Relaxed structures from a DFT study of the reaction O-H* + Hf(NEtMe)4 → O-Hf(NEtMe)3* + HNEtMe (first ligand exchange) on hydroxylated wurtzite ZnO(0001), with 5.6 bridging OH per nm²

They can include metastable forms and reference structures, such as a clean host or a free molecule. Learned potentials proposed many of the starting structures, and made any amorphous part.

A slab (H12O54Zn48), relaxed in r2SCAN+rVV10 with the first 54 atoms held:
114
Lattice="11.174 0 0 -5.587 9.677 0 0 0 30" pbc="T T F"
H 0.863 1.576 6
H 6.45 1.576 6
H 0.863 4.802 6
H 6.45 4.801 6
H 0.863 8.027 6
H 6.45 8.027 6
O 0.86 1.577 6.964
O 6.447 1.577 6.964
O 3.672 3.197 6.997
O 9.259 3.197 6.997
O 0.86 4.803 6.964
O 6.447 4.803 6.964
O -1.915 6.423 6.997
O 3.672 6.423 6.997
O 0.86 8.028 6.964
O 6.447 8.029 6.964
O -1.915 9.648 6.997
O 3.672 9.649 6.997
Zn 4.475 1.585 7.592
Zn 10.062 1.585 7.592
Zn 1.898 3.19 7.625
Zn 7.486 3.19 7.625
Zn -1.112 4.81 7.592
Zn 4.475 4.81 7.592
Zn -3.689 6.416 7.625
Zn 1.899 6.416 7.625
Zn -1.112 8.036 7.592
Zn 4.475 8.036 7.592
Zn -3.689 9.642 7.625
Zn 1.898 9.642 7.625
O 4.606 1.587 9.586
O 10.193 1.587 9.586
O 1.751 3.179 9.559
O 7.339 3.179 9.559
O -0.981 4.812 9.586
O 4.606 4.812 9.586
O 1.752 6.405 9.559
O 7.339 6.405 9.559
O -0.981 8.038 9.586
O 4.606 8.038 9.586
O -3.836 9.63 9.559
O 1.751 9.63 9.559
Zn 3.638 3.2 10.166
Zn 9.225 3.2 10.166
Zn -1.949 6.425 10.166
Zn 3.638 6.425 10.166
Zn -1.949 9.651 10.166
Zn 3.638 9.651 10.166
Zn 0.864 1.565 10.272
Zn 6.451 1.565 10.272
Zn 0.864 4.791 10.272
Zn 6.451 4.79 10.272
Zn 0.864 8.016 10.272
Zn 6.451 8.016 10.272
O 3.582 3.193 12.127
O 9.168 3.193 12.127
O -2.006 6.418 12.127
O 3.581 6.419 12.127
O -2.007 9.644 12.127
O 3.581 9.644 12.127
O 0.887 1.575 12.231
O 6.474 1.574 12.23
O 0.887 4.801 12.23
O 6.474 4.801 12.23
O 0.887 8.026 12.23
O 6.474 8.026 12.23
Zn 4.556 1.58 12.676
Zn 10.144 1.58 12.676
Zn -1.03 4.806 12.676
Zn 4.556 4.806 12.676
Zn -1.031 8.032 12.676
Zn 4.556 8.032 12.676
Zn 1.781 3.188 12.957
Zn 7.366 3.188 12.957
Zn 1.78 6.414 12.958
Zn 7.367 6.414 12.958
Zn -3.808 9.639 12.959
Zn 1.78 9.638 12.959
O 4.533 1.578 14.602
O 10.12 1.577 14.602
O -1.054 4.804 14.602
O 4.534 4.805 14.601
O -1.055 8.031 14.601
O 4.533 8.03 14.601
O 1.798 3.191 14.965
O 7.384 3.189 14.967
O 1.796 6.416 14.966
O 7.383 6.415 14.966
O -3.792 9.642 14.969
O 1.796 9.64 14.967
Zn 3.715 3.192 15.308
Zn 9.301 3.191 15.305
Zn -1.874 6.418 15.305
Zn 3.713 6.417 15.306
Zn -1.874 9.643 15.307
Zn 3.713 9.642 15.31
Zn 0.674 1.579 15.566
Zn 6.262 1.576 15.565
Zn 0.675 4.803 15.566
Zn 6.262 4.803 15.566
Zn 0.673 8.028 15.57
Zn 6.26 8.028 15.567
O -0.308 3.19 16.695
O 5.274 3.193 16.697
O -0.31 6.42 16.697
O 5.275 6.418 16.698
O -0.312 9.642 16.697
O 5.27 9.641 16.699
H -0.439 3.188 17.647
H 5.141 3.199 17.649
H -0.442 6.425 17.648
H 5.143 6.422 17.649
H -0.443 9.643 17.649
H 5.136 9.638 17.65

A slab (C12H44HfN4O54Zn48), relaxed in r2SCAN+rVV10 with the first 54 atoms held:
163
Lattice="11.174 0 0 -5.587 9.677 0 0 0 30" pbc="T T F"
H 0.863 1.576 6
H 6.45 1.576 6
H 0.863 4.802 6
H 6.45 4.801 6
H 0.863 8.027 6
H 6.45 8.027 6
O 0.86 1.577 6.964
O 6.447 1.577 6.964
O 3.672 3.197 6.997
O 9.259 3.197 6.997
O 0.86 4.803 6.964
O 6.447 4.803 6.964
O -1.915 6.423 6.997
O 3.672 6.423 6.997
O 0.86 8.028 6.964
O 6.447 8.029 6.964
O -1.915 9.648 6.997
O 3.672 9.649 6.997
Zn 4.475 1.585 7.592
Zn 10.062 1.585 7.592
Zn 1.898 3.19 7.625
Zn 7.486 3.19 7.625
Zn -1.112 4.81 7.592
Zn 4.475 4.81 7.592
Zn -3.689 6.416 7.625
Zn 1.899 6.416 7.625
Zn -1.112 8.036 7.592
Zn 4.475 8.036 7.592
Zn -3.689 9.642 7.625
Zn 1.898 9.642 7.625
O 4.606 1.587 9.586
O 10.193 1.587 9.586
O 1.751 3.179 9.559
O 7.339 3.179 9.559
O -0.981 4.812 9.586
O 4.606 4.812 9.586
O 1.752 6.405 9.559
O 7.339 6.405 9.559
O -0.981 8.038 9.586
O 4.606 8.038 9.586
O -3.836 9.63 9.559
O 1.751 9.63 9.559
Zn 3.638 3.2 10.166
Zn 9.225 3.2 10.166
Zn -1.949 6.425 10.166
Zn 3.638 6.425 10.166
Zn -1.949 9.651 10.166
Zn 3.638 9.651 10.166
Zn 0.864 1.565 10.272
Zn 6.451 1.565 10.272
Zn 0.864 4.791 10.272
Zn 6.451 4.79 10.272
Zn 0.864 8.016 10.272
Zn 6.451 8.016 10.272
O 3.6 3.157 12.138
O 9.207 3.224 12.125
O 3.576 6.411 12.134
O -1.992 6.462 12.129
O -1.959 9.608 12.129
O 3.582 9.675 12.142
O 0.868 1.561 12.231
O 6.476 1.6 12.239
O 0.897 4.774 12.237
O 6.455 4.812 12.214
O 0.9 8.029 12.237
O 6.419 8.001 12.203
Zn 4.564 1.546 12.72
Zn 10.131 1.605 12.725
Zn 4.547 4.797 12.687
Zn -1.028 4.853 12.694
Zn 4.522 8.039 12.705
Zn -0.993 8.02 12.8
Zn -3.793 9.59 12.839
Zn 1.798 3.156 12.926
Zn 7.4 3.231 12.901
Zn 7.369 6.421 12.926
Zn 1.771 6.406 12.951
Zn 1.774 9.649 12.956
O 4.486 4.751 14.613
O -1.022 4.954 14.611
O 4.425 8.063 14.636
O 4.563 1.473 14.666
O 10.119 1.68 14.679
O -0.908 8.023 14.742
O -3.804 9.519 14.789
O 7.46 3.314 14.888
O 7.342 6.438 14.886
O 7.35 0.062 14.967
O 1.815 3.06 14.976
O 1.754 6.338 14.958
Zn 3.753 3.113 15.345
Zn 3.681 6.388 15.323
Zn 9.293 0.039 15.356
Zn 0.766 1.41 15.375
Zn 6.376 1.738 15.384
Zn -1.822 3.342 15.376
Zn 0.743 4.692 15.426
Zn -1.954 6.495 15.426
Zn -1.931 9.569 15.369
Zn 6.261 4.847 15.547
Zn 6.223 7.998 15.54
Zn 0.809 8.029 15.673
O 11.006 0.037 16.648
O 5.396 3.122 16.639
O 5.267 6.391 16.623
O -0.487 3.826 16.851
O -1.487 6.448 17.327
H 2.805 9.145 17.263
O -1.816 9.326 17.291
H 2.752 6.718 17.422
H -1.155 5.545 17.478
H 10.996 0.053 17.611
H 5.359 3.03 17.596
H -0.215 3.246 17.569
H 5.223 6.405 17.584
H 1.184 5.902 17.672
N 1.064 8.01 17.682
H -2.7 9.418 17.674
H 6.97 0.392 17.771
C 1.787 6.765 17.965
C 1.946 9.15 17.973
H 7.426 6.265 18.287
H 4.459 1.401 18.599
Hf -1.08 7.942 18.867
H 2.024 6.638 19.021
H 6.101 7.227 18.976
H 1.347 0.732 19.24
C 7.111 6.825 19.17
H 6.785 2.023 19.317
H 8.756 0.467 19.431
C 2.564 9.235 19.361
H -1.955 5.215 19.527
N -3.122 7.878 19.476
H 5.607 9.252 19.537
H 3.223 8.389 19.569
C 4.725 1.365 19.658
H 5.649 3.334 19.691
C 5.915 2.296 19.92
C 0.882 0.078 19.987
H 6.993 6.112 20.006
N -0.672 9.649 20.026
H 1.791 9.285 20.126
H 3.861 1.775 20.217
N -0.413 6.463 20.183
H -0.602 4.368 20.265
C -1.233 5.274 20.348
C -3.677 8.743 20.506
H 0.5 0.707 20.795
H 1.349 5.534 20.909
H 1.359 7.307 20.931
H 6.221 2.28 20.967
H -2.873 9.3 20.984
C 0.725 6.431 21.072
H -4.157 8.137 21.294
C -0.459 9.531 21.461
H 8.495 4.359 21.685
C -2.009 5.223 21.664
H 6.139 0.147 21.783
H -2.609 6.13 21.769
H -0.625 8.506 21.794
H 4.428 0.499 22.018
H 0.438 6.423 22.134
H -1.347 5.149 22.527

A slab (C12H44HfN4O54Zn48), relaxed in r2SCAN+rVV10 with the first 54 atoms held:
163
Lattice="11.174 0 0 -5.587 9.677 0 0 0 30" pbc="T T F"
H 0.863 1.576 6
H 6.45 1.576 6
H 0.863 4.802 6
H 6.45 4.801 6
H 0.863 8.027 6
H 6.45 8.027 6
O 0.86 1.577 6.964
O 6.447 1.577 6.964
O 3.672 3.197 6.997
O 9.259 3.197 6.997
O 0.86 4.803 6.964
O 6.447 4.803 6.964
O -1.915 6.423 6.997
O 3.672 6.423 6.997
O 0.86 8.028 6.964
O 6.447 8.029 6.964
O -1.915 9.648 6.997
O 3.672 9.649 6.997
Zn 4.475 1.585 7.592
Zn 10.062 1.585 7.592
Zn 1.898 3.19 7.625
Zn 7.486 3.19 7.625
Zn -1.112 4.81 7.592
Zn 4.475 4.81 7.592
Zn -3.689 6.416 7.625
Zn 1.899 6.416 7.625
Zn -1.112 8.036 7.592
Zn 4.475 8.036 7.592
Zn -3.689 9.642 7.625
Zn 1.898 9.642 7.625
O 4.606 1.587 9.586
O 10.193 1.587 9.586
O 1.751 3.179 9.559
O 7.339 3.179 9.559
O -0.981 4.812 9.586
O 4.606 4.812 9.586
O 1.752 6.405 9.559
O 7.339 6.405 9.559
O -0.981 8.038 9.586
O 4.606 8.038 9.586
O -3.836 9.63 9.559
O 1.751 9.63 9.559
Zn 3.638 3.2 10.166
Zn 9.225 3.2 10.166
Zn -1.949 6.425 10.166
Zn 3.638 6.425 10.166
Zn -1.949 9.651 10.166
Zn 3.638 9.651 10.166
Zn 0.864 1.565 10.272
Zn 6.451 1.565 10.272
Zn 0.864 4.791 10.272
Zn 6.451 4.79 10.272
Zn 0.864 8.016 10.272
Zn 6.451 8.016 10.272
O 9.244 3.229 12.116
O -2.002 6.387 12.132
O -1.96 9.627 12.139
O 3.604 9.667 12.143
O 0.876 1.526 12.232
O 6.458 1.572 12.22
O 3.589 3.167 12.18
O 0.893 4.832 12.234
O 6.414 4.838 12.193
O 3.58 6.418 12.152
O 0.905 8.044 12.244
O 6.456 8.014 12.218
Zn 4.571 1.548 12.742
Zn 10.138 1.604 12.728
Zn 4.543 4.816 12.74
Zn -1.021 7.985 12.69
Zn 4.553 8.034 12.708
Zn 7.389 3.235 12.769
Zn -1.004 4.83 12.798
Zn 1.717 3.18 12.874
Zn 7.362 6.403 12.94
Zn -3.771 9.586 12.908
Zn 1.804 9.665 12.933
Zn 1.784 6.43 12.989
O -1.007 7.905 14.609
O 4.503 8.063 14.64
O 4.584 1.528 14.74
O 10.135 1.68 14.676
O 7.41 3.323 14.672
O -0.916 4.84 14.738
O 4.477 4.757 14.705
O 1.677 3.095 14.889
O 7.331 6.393 14.899
O -3.701 9.524 14.905
O 7.413 0.09 14.972
O 1.785 6.493 15.026
Zn 3.589 3.119 15.05
Zn 9.244 3.282 15.346
Zn 9.34 0.029 15.357
Zn 0.768 1.398 15.374
Zn 6.442 1.783 15.413
Zn -1.959 6.367 15.41
Zn 3.713 6.437 15.402
Zn 0.753 8.149 15.441
Zn -1.806 9.519 15.376
Zn 6.304 4.796 15.615
Zn 6.272 7.97 15.581
Zn 0.794 4.809 15.681
O 10.967 0.033 16.663
O 5.283 6.432 16.695
O -0.469 9.066 16.837
O 6.175 3.148 16.86
H 3.286 3.756 17.034
O 9.02 3.604 17.26
O -1.577 6.475 17.323
H 8.055 3.493 17.37
H 5.415 0.008 17.511
H 0.855 2.547 17.469
H -1.282 7.386 17.49
H 10.889 0.179 17.612
H 3.173 2.104 17.719
H 5.645 3.109 17.661
N 0.822 4.623 17.66
H 5.259 6.449 17.657
C 2.902 3.154 17.872
H 2.674 5.715 17.883
C 1.389 3.321 18.04
H 1.194 6.664 18.006
C 1.634 5.694 18.249
H 3.452 3.512 18.747
H 9.364 1.863 18.812
Hf -1.442 4.925 18.825
H -0.081 7.872 18.901
H 1.142 3.116 19.085
H -3.719 7.02 19.062
H 1.677 5.613 19.344
H 7.364 2.913 19.444
N 7.709 4.968 19.412
H 5.945 6.126 19.39
H 5.907 3.906 19.549
H -0.374 1.256 19.651
C 7.017 6.211 19.654
C 9.915 1.913 19.753
C 6.96 3.827 19.892
C -0.416 7.799 19.936
H -1.222 8.552 20.048
N -0.903 3.282 20.057
N -0.945 6.472 20.176
H 9.292 1.461 20.544
H 1.124 9.201 20.534
H 7.032 6.529 20.707
H 1.57 7.502 20.769
C 0.748 8.219 20.836
H 1.718 2.615 20.976
C -0.294 3.384 21.38
C 6.946 3.651 21.41
H 0.038 4.413 21.521
C -1.482 6.396 21.527
H 0.612 1.404 21.637
C 0.89 2.458 21.672
H 6.327 2.795 21.694
H -2.089 5.499 21.652
H -2.121 7.267 21.746
H 7.96 3.475 21.775
H 6.547 4.534 21.912
H 0.449 8.293 21.882
H -1.053 3.188 22.16
H -0.703 6.373 22.301
H 1.262 2.663 22.678

A slab (C12H44HfN4O54Zn48), relaxed in r2SCAN+rVV10 with the first 54 atoms held:
163
Lattice="11.174 0 0 -5.587 9.677 0 0 0 30" pbc="T T F"
H 0.863 1.576 6
H 6.45 1.576 6
H 0.863 4.802 6
H 6.45 4.801 6
H 0.863 8.027 6
H 6.45 8.027 6
O 0.86 1.577 6.964
O 6.447 1.577 6.964
O 3.672 3.197 6.997
O 9.259 3.197 6.997
O 0.86 4.803 6.964
O 6.447 4.803 6.964
O -1.915 6.423 6.997
O 3.672 6.423 6.997
O 0.86 8.028 6.964
O 6.447 8.029 6.964
O -1.915 9.648 6.997
O 3.672 9.649 6.997
Zn 4.475 1.585 7.592
Zn 10.062 1.585 7.592
Zn 1.898 3.19 7.625
Zn 7.486 3.19 7.625
Zn -1.112 4.81 7.592
Zn 4.475 4.81 7.592
Zn -3.689 6.416 7.625
Zn 1.899 6.416 7.625
Zn -1.112 8.036 7.592
Zn 4.475 8.036 7.592
Zn -3.689 9.642 7.625
Zn 1.898 9.642 7.625
O 4.606 1.587 9.586
O 10.193 1.587 9.586
O 1.751 3.179 9.559
O 7.339 3.179 9.559
O -0.981 4.812 9.586
O 4.606 4.812 9.586
O 1.752 6.405 9.559
O 7.339 6.405 9.559
O -0.981 8.038 9.586
O 4.606 8.038 9.586
O -3.836 9.63 9.559
O 1.751 9.63 9.559
Zn 3.638 3.2 10.166
Zn 9.225 3.2 10.166
Zn -1.949 6.425 10.166
Zn 3.638 6.425 10.166
Zn -1.949 9.651 10.166
Zn 3.638 9.651 10.166
Zn 0.864 1.565 10.272
Zn 6.451 1.565 10.272
Zn 0.864 4.791 10.272
Zn 6.451 4.79 10.272
Zn 0.864 8.016 10.272
Zn 6.451 8.016 10.272
O 3.607 3.147 12.142
O 9.207 3.226 12.123
O 3.574 6.414 12.128
O -1.992 6.463 12.134
O -1.957 9.607 12.137
O 3.582 9.675 12.139
O 0.868 1.567 12.226
O 6.468 1.595 12.249
O 0.893 4.773 12.235
O 6.462 4.819 12.213
O 0.897 8.033 12.236
O 6.424 7.991 12.202
Zn 4.56 1.538 12.75
Zn 10.131 1.605 12.716
Zn 4.55 4.799 12.669
Zn -1.03 4.854 12.7
Zn 4.527 8.038 12.698
Zn -0.992 8.016 12.812
Zn -3.802 9.591 12.824
Zn 1.802 3.159 12.92
Zn 7.398 3.232 12.89
Zn 1.769 6.407 12.94
Zn 7.374 6.421 12.948
Zn 1.779 9.645 12.959
O 4.486 4.764 14.589
O -1.025 4.95 14.619
O 4.435 8.069 14.625
O 4.55 1.456 14.718
O 10.118 1.679 14.667
O -0.899 8.019 14.759
O -3.839 9.531 14.769
O 7.458 3.315 14.874
O 1.748 6.337 14.936
O 7.352 6.44 14.918
O 7.364 0.055 14.976
O 1.821 3.067 14.97
Zn 9.302 0.037 15.343
Zn 3.754 3.138 15.343
Zn 3.667 6.396 15.304
Zn 0.761 1.429 15.365
Zn 6.386 1.752 15.364
Zn -1.83 3.333 15.367
Zn 0.742 4.69 15.417
Zn -1.968 9.54 15.358
Zn -1.938 6.491 15.465
Zn 6.222 8.004 15.55
Zn 6.248 4.864 15.552
Zn 0.83 8.03 15.684
O 5.395 3.213 16.619
O 5.206 6.416 16.618
O 11 0.059 16.667
O -0.48 3.759 16.843
O -2.149 8.972 17.219
O -1.384 6.368 17.345
H 6.581 0.833 17.387
H 2.606 6.411 17.394
H 3.021 8.733 17.365
H -0.189 3.133 17.513
H -1.128 5.44 17.496
H 10.918 0.05 17.626
H 5.354 3.128 17.577
H 0.954 5.79 17.62
H 5.115 6.433 17.575
H -2.877 9.439 17.641
N 1.095 7.909 17.684
H -3.715 6.481 17.885
C 1.651 6.57 17.93
H 4.468 1.27 17.971
H 8.178 1.293 18.022
C 2.167 8.839 18.069
C 7.329 0.614 18.157
H 2.791 2.957 18.601
H 2.093 1.333 18.744
H 6.293 7.495 18.746
C 7.114 6.762 18.88
Hf -1.146 7.887 18.874
C 4.258 1.41 19.033
H 1.86 6.412 18.991
H 2.587 8.537 19.04
H 6.846 0.829 19.109
C 2.851 2.011 19.153
H 6.66 5.867 19.347
H 4.973 2.174 19.404
H 0.329 4.336 19.54
N 4.482 0.16 19.724
N -2.978 7.287 19.657
H 2.574 2.219 20.188
N -0.16 6.939 20.45
C 0.328 4.482 20.624
H -1.59 5.448 20.653
H 5.866 8.497 20.724
H 1.248 8.458 20.784
H -3.927 9.604 20.784
H 1.361 4.641 20.941
C -0.575 5.657 21.002
H 1.903 6.836 21.03
C -3.372 7.532 21.032
H -0.022 3.558 21.094
C 1 7.456 21.143
C 4.603 0.403 21.152
C -4.35 8.693 21.211
H 5.446 1.081 21.376
H 7.347 6.619 21.456
H 3.705 0.867 21.585
H -2.473 7.73 21.621
H -0.814 9.151 21.691
H -0.622 5.724 22.103
H 0.816 7.534 22.228
H -4.552 8.87 22.27

A slab (C12H44HfN4O54Zn48), relaxed in r2SCAN+rVV10 with the first 54 atoms held:
163
Lattice="11.174 0 0 -5.587 9.677 0 0 0 30" pbc="T T F"
H 0.863 1.576 6
H 6.45 1.576 6
H 0.863 4.802 6
H 6.45 4.802 6
H 0.863 8.027 6
H 6.45 8.027 6
O 0.86 1.577 6.964
O 6.447 1.577 6.964
O 3.672 3.197 6.997
O 9.259 3.197 6.997
O 0.86 4.803 6.964
O 6.447 4.803 6.964
O -1.915 6.423 6.997
O 3.672 6.423 6.997
O 0.86 8.028 6.964
O 6.447 8.029 6.964
O -1.915 9.648 6.997
O 3.672 9.648 6.997
Zn 4.475 1.585 7.592
Zn 10.062 1.585 7.592
Zn 1.898 3.19 7.626
Zn 7.486 3.19 7.626
Zn -1.112 4.81 7.592
Zn 4.475 4.81 7.592
Zn -3.688 6.416 7.626
Zn 1.898 6.416 7.626
Zn -1.112 8.036 7.592
Zn 4.475 8.036 7.592
Zn -3.688 9.642 7.626
Zn 1.898 9.642 7.626
O 4.606 1.587 9.586
O 10.193 1.587 9.586
O 1.752 3.179 9.559
O 7.339 3.179 9.559
O -0.981 4.812 9.586
O 4.606 4.812 9.586
O 1.752 6.405 9.559
O 7.339 6.405 9.559
O -0.981 8.038 9.586
O 4.606 8.038 9.586
O -3.836 9.63 9.559
O 1.752 9.63 9.559
Zn 3.638 3.2 10.166
Zn 9.225 3.2 10.166
Zn -1.949 6.425 10.166
Zn 3.638 6.425 10.166
Zn -1.949 9.651 10.166
Zn 3.638 9.651 10.166
Zn 0.864 1.565 10.272
Zn 6.451 1.565 10.272
Zn 0.864 4.791 10.272
Zn 6.451 4.79 10.272
Zn 0.864 8.016 10.272
Zn 6.451 8.016 10.272
O 3.605 3.184 12.13
O 9.18 3.202 12.124
O -2.015 6.424 12.115
O 3.569 6.418 12.144
O -2 9.637 12.13
O 3.601 9.651 12.127
O 0.893 1.555 12.223
O 6.475 1.595 12.226
O 0.899 4.791 12.237
O 6.451 4.796 12.223
O 0.897 8.031 12.246
O 6.449 8.036 12.226
Zn 4.562 1.567 12.695
Zn 10.155 1.592 12.684
Zn -1.029 4.821 12.666
Zn 4.546 4.809 12.711
Zn -1.034 8.022 12.681
Zn 4.545 8.029 12.712
Zn 1.8 3.157 12.924
Zn 7.346 6.416 12.919
Zn 1.8 9.671 12.915
Zn 7.379 3.208 12.953
Zn 1.772 6.407 12.972
Zn -3.801 9.624 12.968
O 4.56 1.527 14.627
O 10.145 1.62 14.607
O 4.487 4.805 14.644
O -1.027 4.876 14.585
O -1.026 7.979 14.607
O 4.477 8.035 14.645
O 7.415 0.052 14.931
O 1.838 3.105 14.923
O 7.419 3.238 14.945
O 7.313 6.416 14.891
O 1.722 6.407 15.043
O -3.773 9.596 14.97
Zn 9.327 0.019 15.333
Zn 3.739 3.147 15.33
Zn -1.831 3.248 15.322
Zn -1.972 6.398 15.303
Zn -1.86 9.594 15.343
Zn 3.691 6.418 15.385
Zn 0.754 8.133 15.404
Zn 6.303 1.631 15.547
Zn 0.725 4.694 15.462
Zn 0.697 1.555 15.584
Zn 6.256 4.816 15.574
Zn 6.247 8.019 15.581
O 10.884 0.038 16.7
O 5.318 3.141 16.687
O -0.261 3.345 16.658
O 5.325 6.432 16.711
O -0.307 9.456 16.714
O -1.216 6.587 17.133
H -1.008 7.535 17.088
H 2.688 5.197 17.343
H 2.556 7.609 17.37
H -0.609 3.705 17.514
H 10.764 0.132 17.649
H 5.22 3.107 17.643
H 8.049 3.617 17.621
H 5.23 6.463 17.668
H -0.441 9.347 17.667
H -3.083 5.388 17.787
H -2.801 8.179 17.875
C 8.239 4.448 18.325
C 2.279 5.191 18.379
C 2.114 7.596 18.395
H 1.371 8.402 18.409
H 1.712 4.263 18.489
N 1.442 6.337 18.624
H 3.036 0.045 18.692
N -1.604 4.369 18.908
C -2.642 8.633 18.861
H 3.151 5.123 19.048
H 9.166 2.328 19.095
H 0.448 2.456 19.119
H 7.445 4.373 19.09
H 3.669 8.912 19.123
Hf -0.545 6.205 19.188
H -4.769 8.83 19.206
H 4.017 7.206 19.409
C 3.219 7.952 19.39
N -1.4 8.118 19.425
C -1.527 3.131 19.684
C -3.899 8.38 19.694
H -4.084 7.308 19.795
C -0.117 2.684 20.028
H 4.802 0.32 20.185
H 2.815 8.035 20.4
C -0.933 8.956 20.52
H -0.149 1.779 20.64
H 9.049 3.213 20.608
H 0.413 3.456 20.587
H -3.823 8.807 20.695
H 0.022 8.588 20.902
H -2.81 5.303 20.986
H 1.995 5.863 21.011
N -0.1 5.827 21.201
H -1.625 8.99 21.374
H -2.635 6.906 21.708
C 1.229 5.725 21.772
C -2.501 5.84 21.887
H 1.394 4.743 22.248
C -1.06 5.533 22.252
H -0.972 4.473 22.556
H 1.392 6.478 22.561
H -3.171 5.543 22.696
H -0.803 6.113 23.155

A slab (H12O54Zn48), relaxed in r2SCAN+rVV10 with the first 54 atoms held:
114
Lattice="11.174 0 0 -5.587 9.677 0 0 0 30" pbc="T T F"
H 0.863 1.576 6
H 6.45 1.576 6
H 0.863 4.802 6
H 6.45 4.802 6
H 0.863 8.027 6
H 6.45 8.027 6
O 0.86 1.577 6.964
O 6.447 1.577 6.964
O 3.672 3.197 6.997
O 9.259 3.197 6.997
O 0.86 4.803 6.964
O 6.447 4.803 6.964
O -1.915 6.423 6.997
O 3.672 6.423 6.997
O 0.86 8.028 6.964
O 6.447 8.029 6.964
O -1.915 9.648 6.997
O 3.672 9.648 6.997
Zn 4.475 1.585 7.592
Zn 10.062 1.585 7.592
Zn 1.898 3.19 7.626
Zn 7.486 3.19 7.626
Zn -1.112 4.81 7.592
Zn 4.475 4.81 7.592
Zn -3.688 6.416 7.626
Zn 1.898 6.416 7.626
Zn -1.112 8.036 7.592
Zn 4.475 8.036 7.592
Zn -3.688 9.642 7.626
Zn 1.898 9.642 7.626
O 4.606 1.587 9.586
O 10.193 1.587 9.586
O 1.752 3.179 9.559
O 7.339 3.179 9.559
O -0.981 4.812 9.586
O 4.606 4.812 9.586
O 1.752 6.405 9.559
O 7.339 6.405 9.559
O -0.981 8.038 9.586
O 4.606 8.038 9.586
O -3.836 9.63 9.559
O 1.752 9.63 9.559
Zn 3.638 3.2 10.166
Zn 9.225 3.2 10.166
Zn -1.949 6.425 10.166
Zn 3.638 6.425 10.166
Zn -1.949 9.651 10.166
Zn 3.638 9.651 10.166
Zn 0.864 1.565 10.272
Zn 6.451 1.565 10.272
Zn 0.864 4.791 10.272
Zn 6.451 4.79 10.272
Zn 0.864 8.016 10.272
Zn 6.451 8.016 10.272
O 3.606 3.177 12.118
O 9.227 3.209 12.129
O 3.594 6.383 12.144
O -2.004 6.469 12.128
O -1.995 9.667 12.109
O 0.856 1.568 12.207
O 6.507 1.574 12.24
O 0.888 4.794 12.221
O 6.454 4.805 12.233
O 6.422 7.959 12.201
O 3.589 9.671 12.166
O 0.888 8.028 12.26
Zn 4.58 1.584 12.697
Zn -1.03 4.855 12.678
Zn 4.529 8.023 12.702
Zn -1.04 8.07 12.724
Zn 10.153 1.6 12.788
Zn 4.552 4.769 12.768
Zn -3.841 9.593 12.804
Zn 1.799 3.161 12.901
Zn 7.417 3.221 12.892
Zn 1.79 6.392 12.933
Zn 7.375 6.403 12.976
Zn 1.787 9.636 12.985
O 4.649 1.539 14.62
O -1.028 4.994 14.593
O 4.424 8.011 14.632
O 10.184 1.655 14.744
O 4.489 4.671 14.707
O -1.071 8.231 14.654
O -3.916 9.466 14.73
O 1.782 3.125 14.862
O 7.517 3.279 14.872
O 1.782 6.352 14.97
O 7.394 6.394 14.969
O 1.767 9.642 15.089
Zn 3.521 0.085 15.274
Zn 3.711 6.339 15.33
Zn 9.335 0.008 15.364
Zn 6.426 1.725 15.377
Zn -1.764 3.344 15.368
Zn 0.743 4.697 15.397
Zn -1.871 6.567 15.401
Zn 0.88 1.424 15.538
Zn 3.69 3.018 15.517
Zn 0.695 7.946 15.478
Zn 6.211 7.962 15.53
Zn 6.286 4.783 15.579
O 2.777 1.405 16.68
O 5.54 3.096 16.708
O 5.275 6.39 16.695
O 5.338 9.63 16.708
O -0.452 3.864 16.849
O -0.531 7.04 16.845
H -0.267 6.294 17.395
H -0.122 3.207 17.469
H 2.899 1.236 17.618
H 5.556 3.03 17.666
H 5.176 6.42 17.65
H 5.257 9.579 17.664
